Relaxed structures from a DFT study of the reaction Mg(C5H5)2(g) → MgC5H5* + C5H5* (dissociative adsorption; MgC5H5 goes to the P atom and C5H5 to the Ga atom) at two bonded surface atoms (bare Ga and bare P) on clean GaP(110)

They can include metastable forms and reference structures, such as a clean host or a free molecule. Learned potentials proposed many of the starting structures, and made any amorphous part.

A slab (C10Ga30H22MgP30), relaxed in r2SCAN+rVV10 with the first 24 atoms held:
93
Lattice="11.5332 0 0 0 10.8736 0 0 0 27.5" pbc="T T F"
H 1.922 3.625 6
H 5.767 3.625 6
H 9.611 3.625 6
H 1.922 9.062 6
H 5.767 9.062 6
H 9.611 9.062 6
H 0 0.534 6.114
H 3.844 0.534 6.114
H 7.689 0.534 6.114
H 0 5.97 6.114
H 3.844 5.97 6.114
H 7.689 5.97 6.114
P 0 1.359 7.282
P 3.844 1.359 7.282
P 7.689 1.359 7.282
Ga 1.922 2.718 7.282
Ga 5.767 2.718 7.282
Ga 9.611 2.718 7.282
P 0 6.796 7.282
P 3.844 6.796 7.282
P 7.689 6.796 7.282
Ga 1.922 8.155 7.282
Ga 5.767 8.155 7.282
Ga 9.611 8.155 7.282
P 1.924 4.014 9.216
P 5.766 4.001 9.234
P 9.611 4.016 9.213
Ga -0.001 5.37 9.172
Ga 3.852 5.369 9.172
Ga 7.683 5.368 9.175
P 1.922 9.452 9.214
P 5.768 9.453 9.212
P 9.609 9.452 9.215
Ga 3.845 10.814 9.178
Ga 7.688 10.815 9.176
Ga 11.532 10.811 9.178
P 3.847 1.282 11.124
P 7.691 1.289 11.112
P 11.529 1.286 11.121
Ga 1.922 2.646 11.114
Ga 9.607 2.657 11.115
P 3.847 6.711 11.113
P 7.691 6.705 11.123
P 11.527 6.708 11.116
Ga 1.917 8.069 11.097
Ga 5.774 8.073 11.097
Ga 9.609 8.082 11.11
Ga 5.77 2.655 11.164
P 1.924 4.042 13.034
P 1.91 9.457 13.011
P 5.799 9.469 13.007
P 9.606 9.468 13.029
P 5.765 3.988 13.105
P 9.601 4.023 13.052
Ga 3.877 5.379 13.092
Ga 7.664 5.374 13.109
Ga 11.522 5.385 13.103
Ga 3.855 10.766 13.052
Ga 11.529 10.823 13.094
Ga 7.698 10.865 13.099
Ga 1.863 2.305 14.549
Ga 1.914 7.723 14.53
Ga 5.794 7.739 14.526
Ga 9.581 2.265 14.568
Ga 9.623 7.726 14.55
P 3.84 1.193 14.994
Ga 5.778 2.523 14.969
P 7.677 1.128 15.144
P 3.857 6.63 15.103
P 11.515 1.138 15.16
P 0.006 6.581 15.156
P 7.697 6.598 15.154
H 6.232 4.411 16.514
H 1.528 9.392 16.605
H 3.569 4.484 16.727
C 5.615 3.577 16.852
C 4.221 3.755 17.186
Mg 3.654 0.539 17.436
H 3.906 8.351 17.397
C 2.098 9.657 17.487
H 7.144 2.247 17.828
C 6.119 2.581 17.769
C 3.348 9.132 17.893
C 3.889 2.881 18.199
H 0.773 0.319 18.404
C 1.691 10.625 18.438
C 5.077 2.135 18.561
H 2.928 2.825 18.697
C 3.71 9.77 19.108
H 5.171 1.448 19.392
C 2.686 10.686 19.445
H 4.6 9.565 19.686
H 2.661 0.443 20.322

A slab (C10Ga30H22MgP30), relaxed in r2SCAN+rVV10 with the first 24 atoms held:
93
Lattice="11.5332 0 0 0 10.8736 0 0 0 27.5" pbc="T T F"
H 1.922 3.625 6
H 5.767 3.625 6
H 9.611 3.625 6
H 1.922 9.062 6
H 5.767 9.062 6
H 9.611 9.062 6
H 0 0.534 6.114
H 3.844 0.534 6.114
H 7.689 0.534 6.114
H 0 5.97 6.114
H 3.844 5.97 6.114
H 7.689 5.97 6.114
P 0 1.359 7.282
P 3.844 1.359 7.282
P 7.689 1.359 7.282
Ga 1.922 2.718 7.282
Ga 5.767 2.718 7.282
Ga 9.611 2.718 7.282
P 0 6.796 7.282
P 3.844 6.796 7.282
P 7.689 6.796 7.282
Ga 1.922 8.155 7.282
Ga 5.767 8.155 7.282
Ga 9.611 8.155 7.282
P 1.922 4.011 9.221
P 5.767 4.01 9.215
P 9.612 4.011 9.221
Ga 0 5.374 9.18
Ga 3.845 5.369 9.17
Ga 7.689 5.369 9.17
P 1.918 9.453 9.214
P 5.767 9.452 9.214
P 9.615 9.454 9.214
Ga 0 10.814 9.176
Ga 3.843 10.811 9.179
Ga 7.69 10.812 9.18
P 0 1.279 11.124
P 3.848 1.278 11.126
P 7.686 1.277 11.126
Ga 1.924 2.641 11.12
Ga 5.767 2.646 11.117
Ga 9.609 2.64 11.121
P 0 6.705 11.135
P 3.833 6.721 11.104
P 7.701 6.722 11.103
Ga 1.915 8.09 11.112
Ga 5.767 8.074 11.102
Ga 9.618 8.09 11.111
P 5.768 4.053 12.988
P 5.768 9.449 13.028
P 1.933 9.481 13.034
P 9.601 9.482 13.034
P 1.931 3.997 13.064
P 9.603 3.995 13.064
Ga 0 5.356 13.116
Ga 3.844 5.388 13.073
Ga 7.692 5.388 13.071
Ga 0 10.824 13.102
Ga 3.875 10.832 13.111
Ga 7.66 10.835 13.113
Ga 1.909 7.723 14.529
Ga 5.767 7.705 14.543
Ga 9.624 7.724 14.529
Ga 1.925 2.263 14.622
Ga 9.602 2.259 14.622
Ga 5.77 2.683 14.854
P 3.93 1.201 15.108
P 7.602 1.193 15.117
P 3.825 6.582 15.118
P 7.709 6.581 15.117
P -0.001 1.11 15.188
P 0 6.582 15.152
H 5.769 4.871 16.125
C 5.764 3.915 16.637
H 7.038 8.777 16.849
H 4.323 8.808 16.889
H 3.584 3.708 17.125
H 7.939 3.688 17.137
Mg 5.718 0.619 17.251
C 4.607 3.465 17.375
C 6.913 3.456 17.382
C 4.987 9.29 17.592
C 6.404 9.276 17.568
C 5.029 2.689 18.434
C 6.479 2.683 18.438
C 4.577 10.027 18.73
C 6.868 10.004 18.692
H 3.555 10.209 19.029
H 7.902 10.166 18.957
H 4.393 2.23 19.178
H 7.106 2.214 19.183
C 5.739 10.454 19.413
H 5.759 0.16 20.325

A slab (C10Ga30H22MgP30), relaxed in r2SCAN+rVV10 with the first 24 atoms held:
93
Lattice="11.5332 0 0 0 10.8736 0 0 0 27.5" pbc="T T F"
H 1.922 3.625 6
H 5.767 3.625 6
H 9.611 3.625 6
H 1.922 9.062 6
H 5.767 9.062 6
H 9.611 9.062 6
H 0 0.534 6.114
H 3.844 0.534 6.114
H 7.689 0.534 6.114
H 0 5.97 6.114
H 3.844 5.97 6.114
H 7.689 5.97 6.114
P 0 1.359 7.282
P 3.844 1.359 7.282
P 7.689 1.359 7.282
Ga 1.922 2.718 7.282
Ga 5.767 2.718 7.282
Ga 9.611 2.718 7.282
P 0 6.796 7.282
P 3.844 6.796 7.282
P 7.689 6.796 7.282
Ga 1.922 8.155 7.282
Ga 5.767 8.155 7.282
Ga 9.611 8.155 7.282
P 1.921 4.014 9.211
P 5.768 4.017 9.209
P 9.611 4.009 9.221
Ga 3.844 5.377 9.176
Ga 7.693 5.379 9.182
Ga 11.53 5.377 9.18
P 5.767 9.442 9.226
P 1.922 9.451 9.221
P 9.611 9.456 9.212
Ga 0 10.807 9.174
Ga 3.85 10.804 9.172
Ga 7.683 10.804 9.172
P 3.845 1.272 11.121
P 7.686 1.256 11.127
P 11.529 1.258 11.131
Ga 1.911 2.627 11.09
Ga 5.777 2.635 11.09
Ga 9.606 2.633 11.115
P 3.847 6.725 11.11
P 7.699 6.737 11.114
P 11.528 6.733 11.118
Ga 1.926 8.089 11.126
Ga 5.769 8.092 11.145
Ga 9.611 8.107 11.119
P 9.599 4.033 13.022
P 1.915 4.055 12.967
P 5.798 4.081 12.959
Ga 3.856 5.401 13.083
Ga 11.517 5.395 13.087
Ga 7.703 5.452 13.114
P 1.931 9.429 13.094
P 5.76 9.386 13.107
P 9.604 9.458 13.074
Ga 0.009 10.8 13.12
Ga 3.874 10.767 13.066
Ga 7.652 10.791 13.111
Ga 1.845 2.378 14.517
Ga 5.86 2.405 14.5
Ga 9.626 2.305 14.55
Ga 1.934 7.621 14.586
Ga 9.577 7.687 14.588
P 3.864 1.334 14.986
Ga 5.688 7.859 14.954
P 7.694 1.18 15.149
P 0.011 1.162 15.173
P 3.821 6.447 15.15
P 11.506 6.544 15.159
P 7.663 6.568 15.176
H 3.268 9.635 16.153
H 6.053 10.014 16.162
C 5.455 9.229 16.636
C 4.005 9.297 16.874
Mg 4.371 0.597 17.399
H 5.939 3.271 17.594
C 5.983 8.46 17.731
H 7.036 8.29 17.906
C 3.728 8.497 17.978
C 5.391 2.568 18.207
H 3.326 3.398 18.177
H 2.736 8.255 18.336
C 4.015 2.642 18.526
C 4.939 7.993 18.505
H 6.97 1.12 18.839
C 5.939 1.44 18.874
C 3.705 1.561 19.39
H 5.028 7.346 19.365
C 4.899 0.822 19.612
H 2.74 1.354 19.828
H 4.997 10.816 20.231
